Relaxed structures from a DFT study of Hf on Si's site next to interstitial H in SiO2 (P3221)

They can include metastable forms, forms that only their symmetry keeps from distorting, and reference structures, such as a clean host or a free molecule. Many lattices were held, and may come from another functional. Learned potentials proposed many of the starting structures, and made any amorphous part.

A supercell with the defect (1 H, 1 Hf, 48 O and 23 Si atoms, charge +1), relaxed in r2SCAN:
73
Lattice="0 -8.5203 -5.416 0 8.5203 -5.416 9.8384 0 -5.416" pbc="T T T"
O 8.026 0.662 -13.753
O 6.271 -1.217 -13.249
O 8.527 3.143 -13.174
Si 9.596 4.248 -12.68
Si 9.652 -4.234 -12.646
Si 7.173 -0.053 -12.593
O 8.643 -3.087 -12.123
O 8.761 5.483 -12.065
O 6.109 0.954 -11.857
O 8.143 -0.625 -11.436
H 4.529 -0.052 -11.434
O 5.7 3.543 -11.435
O 3.682 -0.561 -11.34
Si 8.706 -2.038 -10.895
Si 6.195 2.177 -10.759
Si 8.716 6.536 -10.841
Si 3.952 -2.122 -10.704
O 7.731 -5.999 -10.229
O 7.687 2.358 -10.188
O 2.71 2.498 -10.187
O 5.404 -1.916 -10.106
O 7.708 6.021 -9.684
O 7.853 -2.57 -9.623
O 2.806 -2.434 -9.646
O 5.164 1.74 -9.598
O 0.28 1.898 -9.43
Si 6.234 6.239 -9.059
Si 1.315 -2.267 -9.009
Si 3.695 2.017 -8.986
Si 8.74 1.972 -9.018
Si 8.587 -6.473 -8.944
Si 6.424 -2.357 -8.922
O 5.668 4.845 -8.476
O 0.816 -3.658 -8.373
O 3.19 0.621 -8.362
O 8.315 0.562 -8.364
O 5.872 -3.725 -8.293
O 3.885 -5.394 -7.927
O 1.324 -1.134 -7.867
O 8.755 3.113 -7.874
O 6.437 -1.191 -7.815
O 3.767 3.149 -7.837
Si 4.779 4.264 -7.266
Si 4.834 -4.308 -7.202
Si 2.27 -0.013 -7.192
Si 7.336 0.003 -7.205
O 6.373 1.177 -6.666
O 3.895 -3.148 -6.597
O 3.884 5.434 -6.564
O 1.36 1.141 -6.537
O 1.038 -7.223 -6.427
O 3.202 -0.676 -6.054
O 0.711 3.663 -6.098
O 5.765 3.68 -6.133
O 8.227 -0.554 -5.978
O 0.685 -4.726 -5.947
Si 6.295 2.294 -5.504
Si 3.771 -2.044 -5.421
Si 1.318 2.325 -5.444
Si 1.164 -6.108 -5.262
O 0.391 -1.889 -4.977
O 2.799 2.68 -4.891
O 5.224 -1.742 -4.782
O 0.369 6.73 -4.817
O 5.267 1.819 -4.357
O 2.785 -2.61 -4.254
O 0.392 1.818 -4.21
Si 3.806 2.109 -3.766
Si 1.252 -2.489 -3.749
O 3.227 0.703 -3.221
O 0.674 -3.868 -3.134
O 1.156 -1.455 -2.506
Hf 2.16 -0.002 -1.821

A supercell with the defect (1 H, 1 Hf, 48 O and 23 Si atoms, charge +1), relaxed in HSE06:
73
Lattice="0 -8.5203 -5.416 0 8.5203 -5.416 9.8384 0 -5.416" pbc="T T T"
O 8.012 0.681 -13.741
O 6.284 -1.219 -13.252
O 8.524 3.159 -13.185
Si 9.597 4.251 -12.684
Si 9.661 -4.236 -12.646
Si 7.176 -0.057 -12.589
O 8.655 -3.092 -12.119
O 8.771 5.484 -12.06
O 6.106 0.927 -11.837
O 3.695 -0.575 -11.358
O 8.156 -0.632 -11.449
H 4.543 -0.071 -11.446
O 5.703 3.517 -11.45
Si 8.709 -2.041 -10.898
Si 6.189 2.161 -10.755
Si 8.707 6.53 -10.837
Si 3.948 -2.127 -10.705
O 7.714 -6.001 -10.223
O 7.674 2.344 -10.18
O 2.696 2.498 -10.167
O 5.388 -1.923 -10.09
O 2.788 -2.425 -9.663
O 7.689 6.01 -9.697
O 7.843 -2.564 -9.638
O 5.152 1.743 -9.599
O 0.262 1.899 -9.432
Si 6.228 6.241 -9.059
Si 1.31 -2.261 -9.006
Si 3.69 2.021 -8.979
Si 8.739 1.974 -9.019
Si 8.575 -6.463 -8.942
Si 6.425 -2.351 -8.922
O 5.66 4.853 -8.475
O 0.829 -3.65 -8.358
O 3.198 0.628 -8.351
O 5.894 -3.714 -8.277
O 8.327 0.572 -8.347
O 3.895 -5.368 -7.949
O 1.335 -1.126 -7.872
O 8.765 3.124 -7.891
O 6.447 -1.179 -7.828
O 3.771 3.152 -7.837
Si 4.783 4.262 -7.266
Si 4.849 -4.307 -7.203
Si 2.279 -0.015 -7.189
Si 7.342 0.004 -7.203
O 6.377 1.172 -6.663
O 3.919 -3.152 -6.588
O 3.892 5.422 -6.555
O 1.373 1.133 -6.529
O 1.056 -7.241 -6.407
O 3.207 -0.687 -6.059
O 0.705 3.65 -6.112
O 5.775 3.673 -6.148
O 0.684 -4.744 -5.953
O 8.221 -0.563 -5.977
Si 6.289 2.29 -5.509
Si 3.772 -2.048 -5.42
Si 1.312 2.321 -5.447
Si 1.159 -6.116 -5.255
O 0.387 -1.889 -4.969
O 2.784 2.691 -4.889
O 5.21 -1.731 -4.765
O 0.347 6.729 -4.796
O 5.247 1.823 -4.378
O 2.779 -2.619 -4.268
O 0.382 1.816 -4.222
Si 3.799 2.126 -3.774
Si 1.255 -2.486 -3.75
O 3.223 0.732 -3.21
O 0.674 -3.856 -3.13
O 1.185 -1.448 -2.514
Hf 2.173 0.002 -1.824

A supercell with the defect (1 H, 1 Hf, 48 O and 23 Si atoms, charge +1), relaxed in PBEsol:
73
Lattice="0 -8.5203 -5.416 0 8.5203 -5.416 9.8384 0 -5.416" pbc="T T T"
O 7.983 0.67 -13.742
O 6.262 -1.256 -13.225
O 8.502 3.153 -13.17
Si 9.655 -4.232 -12.66
Si 9.587 4.258 -12.685
Si 7.153 -0.072 -12.574
O 8.651 -3.063 -12.144
O 8.747 5.512 -12.09
O 6.036 0.899 -11.822
H 4.615 0 -11.488
O 8.146 -0.608 -11.41
O 3.734 -0.513 -11.358
O 5.706 3.532 -11.444
Si 8.725 -2.033 -10.889
Si 8.719 6.543 -10.837
Si 3.979 -2.079 -10.719
Si 6.181 2.163 -10.745
O 7.736 -5.991 -10.248
O 7.698 2.327 -10.219
O 2.711 2.5 -10.198
O 5.446 -1.899 -10.128
O 7.73 5.992 -9.668
O 7.886 -2.592 -9.609
O 2.834 -2.397 -9.644
O 5.173 1.756 -9.55
O 0.276 1.878 -9.416
Si 6.241 6.216 -9.06
Si 1.329 -2.267 -9.014
Si 3.678 2.019 -8.974
Si 8.741 1.96 -9.019
Si 8.572 -6.471 -8.942
Si 6.44 -2.369 -8.923
O 5.656 4.81 -8.503
O 0.837 -3.681 -8.396
O 8.32 0.542 -8.36
O 3.181 0.603 -8.373
O 5.87 -3.753 -8.323
O 3.856 -5.407 -7.915
O 8.73 3.12 -7.882
O 1.304 -1.15 -7.844
O 6.432 -1.213 -7.793
O 3.718 3.152 -7.812
Si 4.758 4.269 -7.268
Si 4.828 -4.315 -7.212
Si 2.259 -0.016 -7.185
Si 7.326 0 -7.194
O 6.345 1.185 -6.685
O 3.895 -3.137 -6.614
O 1.337 1.15 -6.55
O 3.877 5.47 -6.586
O 1.025 -7.233 -6.435
O 0.69 3.684 -6.08
O 5.747 3.698 -6.12
O 3.204 -0.658 -6.035
O 0.678 -4.72 -5.943
O 8.211 -0.529 -5.939
Si 6.284 2.298 -5.507
Si 3.783 -2.039 -5.421
Si 1.313 2.334 -5.445
Si 1.153 -6.115 -5.262
O 0.419 -1.866 -4.975
O 2.807 2.702 -4.915
O 5.249 -1.73 -4.794
O 0.387 6.743 -4.831
O 5.272 1.806 -4.34
O 2.812 -2.627 -4.242
O 0.408 1.808 -4.193
Si 3.795 2.106 -3.773
Si 1.27 -2.491 -3.74
O 3.2 0.692 -3.246
O 0.682 -3.884 -3.145
O 1.18 -1.467 -2.477
Hf 2.179 -0.002 -1.807

A supercell with the defect (1 H, 1 Hf, 48 O and 23 Si atoms, charge +1), relaxed in RPBE:
73
Lattice="0 -8.5203 -5.416 0 8.5203 -5.416 9.8384 0 -5.416" pbc="T T T"
O 8.043 0.616 -13.795
O 6.245 -1.23 -13.227
O 8.522 3.111 -13.154
Si 9.592 4.24 -12.667
Si 9.639 -4.23 -12.646
Si 7.171 -0.05 -12.6
O 8.616 -3.071 -12.132
O 8.724 5.484 -12.078
O 6.096 0.989 -11.892
O 8.147 -0.588 -11.411
H 4.519 -0.027 -11.435
O 5.702 3.596 -11.406
O 3.665 -0.53 -11.319
Si 8.709 -2.024 -10.885
Si 6.213 2.203 -10.764
Si 8.723 6.545 -10.842
Si 3.955 -2.115 -10.711
O 7.771 -5.982 -10.258
O 5.437 -1.9 -10.154
O 7.73 2.392 -10.225
O 2.754 2.497 -10.237
O 7.875 -2.579 -9.591
O 2.839 -2.457 -9.611
O 5.212 1.731 -9.569
O 7.749 6.004 -9.648
O 0.323 1.872 -9.424
Si 6.247 6.228 -9.057
Si 8.61 -6.492 -8.955
Si 1.32 -2.272 -9.015
Si 3.71 2.005 -8.997
Si 8.743 1.961 -9.015
Si 6.413 -2.369 -8.925
O 5.672 4.812 -8.497
O 0.803 -3.685 -8.408
O 8.279 0.531 -8.394
O 3.194 0.587 -8.396
O 5.832 -3.76 -8.336
O 3.838 -5.438 -7.871
O 6.375 -1.21 -7.788
O 1.293 -1.146 -7.847
O 3.734 3.134 -7.824
O 8.723 3.098 -7.848
Si 4.761 4.264 -7.268
Si 4.801 -4.309 -7.197
Si 2.261 -0.009 -7.196
Si 7.297 0 -7.205
O 6.323 1.19 -6.678
O 3.846 -3.131 -6.617
O 1.333 1.163 -6.563
O 3.842 5.456 -6.597
O 1.006 -7.195 -6.47
O 5.749 3.713 -6.1
O 3.211 -0.634 -6.033
O 8.208 -0.53 -5.961
O 0.707 3.695 -6.047
O 0.703 -4.686 -5.936
Si 6.3 2.307 -5.493
Si 3.778 -2.026 -5.417
Si 1.327 2.328 -5.429
Si 1.181 -6.097 -5.279
O 0.416 -1.869 -4.988
O 2.832 2.688 -4.901
O 0.407 6.76 -4.856
O 5.262 -1.729 -4.812
O 5.313 1.813 -4.299
O 2.815 -2.603 -4.215
O 0.425 1.783 -4.171
Si 3.817 2.086 -3.751
Si 1.256 -2.493 -3.738
O 3.239 0.648 -3.255
O 0.693 -3.897 -3.13
O 1.111 -1.459 -2.482
Hf 2.142 0.003 -1.831
